Relaxed crystal structures

MgSn5N4 (R-3m), relaxed in r2SCAN+rVV10:
{"group": "R-3m", "cell": {"a": 3.242, "c": 57.664}, "sites": [["Mg", "3a", 0, 0, 0], ["Sn", "3b", 0, 0, 0.5], ["Sn", "6c", 0, 0, 0.222], ["Sn", "6c", 0, 0, 0.2885], ["N", "6c", 0, 0, 0.186], ["N", "6c", 0, 0, 0.356]]}

MgSn5N4 (P2/m), relaxed in r2SCAN+rVV10:
{"group": "P2/m", "cell": {"a": 5.735, "b": 3.293, "c": 18.389, "beta": 89.69}, "sites": [["Sn", "1a", 0, 0, 0], ["Sn", "1e", 0.5, 0.5, 0], ["N", "2m", 0.3272, 0, 0.0583], ["N", "2n", 0.835, 0.5, 0.0612], ["Mg", "2m", 0.3359, 0, 0.1681], ["Sn", "2n", 0.8302, 0.5, 0.1703], ["N", "2m", 1.0029, 0, 0.2135], ["N", "2n", 0.4997, 0.5, 0.2126], ["Sn", "2m", 0.0033, 0, 0.3305], ["Sn", "2n", 0.4958, 0.5, 0.3257], ["Sn", "1c", 0, 0, 0.5], ["Sn", "1h", 0.5, 0.5, 0.5]]}

MgSn5N4 (P2/m), relaxed in r2SCAN+rVV10:
{"group": "P2/m", "cell": {"a": 5.537, "b": 3.21, "c": 9.203, "beta": 101.3}, "sites": [["Mg", "1a", 0, 0, 0], ["Sn", "1e", 0.5, 0.5, 0], ["Sn", "2m", 0.2343, 0, 0.697], ["Sn", "2n", 0.2607, 0.5, 0.3148], ["N", "2m", 0.3835, 0, 0.137], ["N", "2n", 0.129, 0.5, 0.8559]]}

MgSn5N4 (P3m1), relaxed in r2SCAN+rVV10:
{"group": "P3m1", "cell": {"a": 3.197, "c": 166.382}, "sites": [["Sn", "1a", 0, 0, 0], ["N", "1a", 0, 0, 0.0124], ["Sn", "1b", "1/3", "2/3", 0.0192], ["N", "1c", "2/3", "1/3", 0.0267], ["Mg", "1a", 0, 0, 0.0346], ["N", "1b", "1/3", "2/3", 0.0426], ["Sn", "1c", "2/3", "1/3", 0.05], ["N", "1a", 0, 0, 0.0575], ["Mg", "1b", "1/3", "2/3", 0.0654], ["N", "1c", "2/3", "1/3", 0.0735], ["Sn", "1a", 0, 0, 0.0809], ["N", "1b", "1/3", "2/3", 0.0883], ["Mg", "1c", "2/3", "1/3", 0.0963], ["N", "1a", 0, 0, 0.1043], ["Sn", "1b", "1/3", "2/3", 0.1117], ["N", "1c", "2/3", "1/3", 0.1191], ["Mg", "1a", 0, 0, 0.1271], ["N", "1b", "1/3", "2/3", 0.1351], ["Sn", "1c", "2/3", "1/3", 0.1425], ["N", "1a", 0, 0, 0.1499], ["Mg", "1b", "1/3", "2/3", 0.1579], ["N", "1c", "2/3", "1/3", 0.1659], ["Sn", "1a", 0, 0, 0.1733], ["N", "1b", "1/3", "2/3", 0.1807], ["Mg", "1c", "2/3", "1/3", 0.1887], ["N", "1a", 0, 0, 0.1968], ["Sn", "1b", "1/3", "2/3", 0.2042], ["N", "1c", "2/3", "1/3", 0.2116], ["Mg", "1a", 0, 0, 0.2196], ["N", "1b", "1/3", "2/3", 0.2276], ["Sn", "1c", "2/3", "1/3", 0.235], ["N", "1a", 0, 0, 0.2424], ["Mg", "1b", "1/3", "2/3", 0.2504], ["N", "1c", "2/3", "1/3", 0.2584], ["Sn", "1a", 0, 0, 0.2658], ["N", "1b", "1/3", "2/3", 0.2726], ["Sn", "1b", "1/3", "2/3", 0.2851], ["Sn", "1b", "1/3", "2/3", 0.3039], ["Sn", "1b", "1/3", "2/3", 0.3222], ["Sn", "1b", "1/3", "2/3", 0.3404], ["Sn", "1b", "1/3", "2/3", 0.3584], ["Sn", "1b", "1/3", "2/3", 0.3766], ["Sn", "1b", "1/3", "2/3", 0.3948], ["Sn", "1b", "1/3", "2/3", 0.413], ["Sn", "1b", "1/3", "2/3", 0.4311], ["Sn", "1b", "1/3", "2/3", 0.4493], ["Sn", "1b", "1/3", "2/3", 0.4675], ["Sn", "1b", "1/3", "2/3", 0.4857], ["Sn", "1b", "1/3", "2/3", 0.5038], ["Sn", "1b", "1/3", "2/3", 0.522], ["Sn", "1b", "1/3", "2/3", 0.5402], ["Sn", "1b", "1/3", "2/3", 0.5584], ["Sn", "1b", "1/3", "2/3", 0.5765], ["Sn", "1b", "1/3", "2/3", 0.5947], ["Sn", "1b", "1/3", "2/3", 0.6129], ["Sn", "1b", "1/3", "2/3", 0.6311], ["Sn", "1b", "1/3", "2/3", 0.6492], ["Sn", "1b", "1/3", "2/3", 0.6674], ["Sn", "1b", "1/3", "2/3", 0.6856], ["Sn", "1b", "1/3", "2/3", 0.7037], ["Sn", "1b", "1/3", "2/3", 0.7219], ["Sn", "1b", "1/3", "2/3", 0.7401], ["Sn", "1b", "1/3", "2/3", 0.7584], ["Sn", "1b", "1/3", "2/3", 0.7764], ["Sn", "1b", "1/3", "2/3", 0.7945], ["Sn", "1b", "1/3", "2/3", 0.8125], ["N", "1c", "2/3", "1/3", 0.8329], ["N", "1c", "2/3", "1/3", 0.8395], ["N", "1a", 0, 0, 0.8564], ["N", "1a", 0, 0, 0.863], ["N", "1b", "1/3", "2/3", 0.88], ["N", "1b", "1/3", "2/3", 0.8866], ["N", "1c", "2/3", "1/3", 0.9036], ["N", "1c", "2/3", "1/3", 0.9102], ["N", "1a", 0, 0, 0.9272], ["N", "1a", 0, 0, 0.9338], ["N", "1b", "1/3", "2/3", 0.9508], ["N", "1b", "1/3", "2/3", 0.9574], ["N", "1c", "2/3", "1/3", 0.9743], ["N", "1c", "2/3", "1/3", 0.9808]]}

MgSn5N4 (P-3m1), relaxed in r2SCAN+rVV10:
{"group": "P-3m1", "cell": {"a": 3.214, "c": 17.941}, "sites": [["Mg", "1a", 0, 0, 0], ["N", "2d", "1/3", "2/3", 0.074], ["Sn", "2d", "2/3", "1/3", 0.1429], ["N", "2c", 0, 0, 0.205], ["Sn", "2c", 0, 0, 0.321], ["Sn", "1b", 0, 0, 0.5]]}

MgSn5N4 (Pmm2), relaxed in r2SCAN+rVV10:
{"group": "Pmm2", "cell": {"a": 4.473, "b": 4.464, "c": 91.687}, "sites": [["Mg", "1a", 0, 0, 0], ["Sn", "1d", 0.5, 0.5, -0.0011], ["N", "1b", 0, 0.5, -0.0011], ["N", "1c", 0.5, 0, 0.0003], ["Mg", "1b", 0, 0.5, 0.0232], ["Sn", "1c", 0.5, 0, 0.0238], ["N", "1a", 0, 0, 0.0249], ["N", "1d", 0.5, 0.5, 0.0227], ["Mg", "1d", 0.5, 0.5, 0.0479], ["Sn", "1a", 0, 0, 0.0481], ["N", "1b", 0, 0.5, 0.0492], ["N", "1c", 0.5, 0, 0.0474], ["Mg", "1c", 0.5, 0, 0.0723], ["Sn", "1b", 0, 0.5, 0.0725], ["N", "1a", 0, 0, 0.0717], ["N", "1d", 0.5, 0.5, 0.0735], ["Mg", "1a", 0, 0, 0.0966], ["Sn", "1d", 0.5, 0.5, 0.0968], ["N", "1b", 0, 0.5, 0.0961], ["N", "1c", 0.5, 0, 0.0978], ["Mg", "1b", 0, 0.5, 0.1209], ["Sn", "1c", 0.5, 0, 0.1211], ["N", "1a", 0, 0, 0.1221], ["N", "1d", 0.5, 0.5, 0.1204], ["Mg", "1d", 0.5, 0.5, 0.145], ["Sn", "1a", 0, 0, 0.1454], ["N", "1b", 0, 0.5, 0.1468], ["N", "1c", 0.5, 0, 0.1448], ["Mg", "1c", 0.5, 0, 0.1693], ["Sn", "1b", 0, 0.5, 0.1705], ["N", "1a", 0, 0, 0.1687], ["N", "1d", 0.5, 0.5, 0.1728], ["Sn", "1a", 0, 0, 0.2062], ["Sn", "1d", 0.5, 0.5, 0.1974], ["Sn", "1b", 0, 0.5, 0.2284], ["Sn", "1d", 0.5, 0.5, 0.2473], ["Sn", "1c", 0.5, 0, 0.2657], ["Sn", "1a", 0, 0, 0.2841], ["Sn", "1b", 0, 0.5, 0.3025], ["Sn", "1d", 0.5, 0.5, 0.3209], ["Sn", "1c", 0.5, 0, 0.3393], ["Sn", "1a", 0, 0, 0.3576], ["Sn", "1b", 0, 0.5, 0.376], ["Sn", "1d", 0.5, 0.5, 0.3944], ["Sn", "1c", 0.5, 0, 0.4128], ["Sn", "1a", 0, 0, 0.4311], ["Sn", "1b", 0, 0.5, 0.4496], ["Sn", "1d", 0.5, 0.5, 0.4679], ["Sn", "1c", 0.5, 0, 0.4863], ["Sn", "1a", 0, 0, 0.5046], ["Sn", "1b", 0, 0.5, 0.523], ["Sn", "1d", 0.5, 0.5, 0.5414], ["Sn", "1c", 0.5, 0, 0.5598], ["Sn", "1a", 0, 0, 0.5781], ["Sn", "1b", 0, 0.5, 0.5965], ["Sn", "1d", 0.5, 0.5, 0.6149], ["Sn", "1c", 0.5, 0, 0.6333], ["Sn", "1a", 0, 0, 0.6517], ["Sn", "1b", 0, 0.5, 0.6701], ["Sn", "1d", 0.5, 0.5, 0.6885], ["Sn", "1c", 0.5, 0, 0.7071], ["Sn", "1a", 0, 0, 0.7268], ["Sn", "1b", 0, 0.5, 0.749], ["Sn", "1c", 0.5, 0, 0.7528], ["N", "2h", 0.5, 0.3773, 0.7879], ["N", "2e", 0.1223, 0, 0.8131], ["N", "2h", 0.5, 0.3775, 0.8385], ["N", "2e", 0.1223, 0, 0.8641], ["N", "2h", 0.5, 0.3775, 0.8896], ["N", "2e", 0.1223, 0, 0.9151], ["N", "2h", 0.5, 0.3775, 0.9405], ["N", "2e", 0.1224, 0, 0.9653]]}

Sn3N2 (P-3m1), relaxed in r2SCAN+rVV10:
{"group": "P-3m1", "cell": {"a": 3.278, "c": 9.759}, "sites": [["Sn", "1a", 0, 0, 0], ["N", "2d", "1/3", "2/3", 0.1132], ["Sn", "2d", "1/3", "2/3", 0.3259]]}

MgSn5N4 (P-3m1), relaxed in r2SCAN+rVV10:
{"group": "P-3m1", "cell": {"a": 3.221, "c": 143.582}, "sites": [["Sn", "2d", "1/3", "2/3", 0.0121], ["N", "2d", "1/3", "2/3", 0.0265], ["Sn", "2d", "2/3", "1/3", 0.0343], ["N", "2c", 0, 0, 0.0429], ["Mg", "2d", "1/3", "2/3", 0.0521], ["N", "2d", "2/3", "1/3", 0.0614], ["Sn", "2c", 0, 0, 0.07], ["N", "2d", "1/3", "2/3", 0.0777], ["Sn", "2d", "1/3", "2/3", 0.0922], ["Sn", "2c", 0, 0, 0.1163], ["N", "2c", 0, 0, 0.1308], ["Sn", "2d", "1/3", "2/3", 0.1386], ["N", "2d", "2/3", "1/3", 0.1472], ["Mg", "2c", 0, 0, 0.1564], ["N", "2d", "1/3", "2/3", 0.1656], ["Sn", "2d", "2/3", "1/3", 0.1742], ["N", "2c", 0, 0, 0.182], ["Sn", "2c", 0, 0, 0.1964], ["Sn", "2d", "1/3", "2/3", 0.2204], ["N", "2d", "1/3", "2/3", 0.2349], ["Sn", "2d", "2/3", "1/3", 0.2426], ["N", "2c", 0, 0, 0.2512], ["Mg", "2d", "1/3", "2/3", 0.2605], ["N", "2d", "2/3", "1/3", 0.2697], ["Sn", "2c", 0, 0, 0.2783], ["N", "2d", "1/3", "2/3", 0.2861], ["Sn", "2d", "1/3", "2/3", 0.3005], ["Sn", "2c", 0, 0, 0.3245], ["N", "2c", 0, 0, 0.339], ["Sn", "2d", "1/3", "2/3", 0.3467], ["N", "2d", "2/3", "1/3", 0.3554], ["Mg", "2c", 0, 0, 0.3645], ["N", "2d", "1/3", "2/3", 0.3738], ["Sn", "2d", "2/3", "1/3", 0.3824], ["N", "2c", 0, 0, 0.3901], ["Sn", "2c", 0, 0, 0.4046], ["Sn", "2c", 0, 0, 0.4263], ["Sn", "2c", 0, 0, 0.4473], ["Sn", "2c", 0, 0, 0.4686], ["Sn", "2c", 0, 0, 0.4894]]}

Sn3N4 (Cmmm), relaxed in r2SCAN+rVV10:
{"group": "Cmmm", "cell": {"a": 6.578, "b": 8.632, "c": 3.259}, "sites": [["Sn", "2a", 0, 0, 0], ["Sn", "4f", 0.25, 0.25, 0.5], ["N", "4h", 0.2161, 0, 0.5], ["N", "4i", 0, 0.2462, 0]]}

MgSn5N4 (P-6m2), relaxed in r2SCAN+rVV10:
{"group": "P-6m2", "cell": {"a": 3.22, "c": 35.588}, "sites": [["Mg", "2g", 0, 0, 0.2088], ["Sn", "2g", 0, 0, 0.0473], ["Sn", "2g", 0, 0, 0.3706], ["Sn", "2g", 0, 0, 0.458], ["Sn", "2h", "1/3", "2/3", 0.137], ["Sn", "2i", "2/3", "1/3", 0.281], ["N", "2g", 0, 0, 0.1059], ["N", "2g", 0, 0, 0.3123], ["N", "2h", "1/3", "2/3", 0.2465], ["N", "2i", "2/3", "1/3", 0.1719]]}
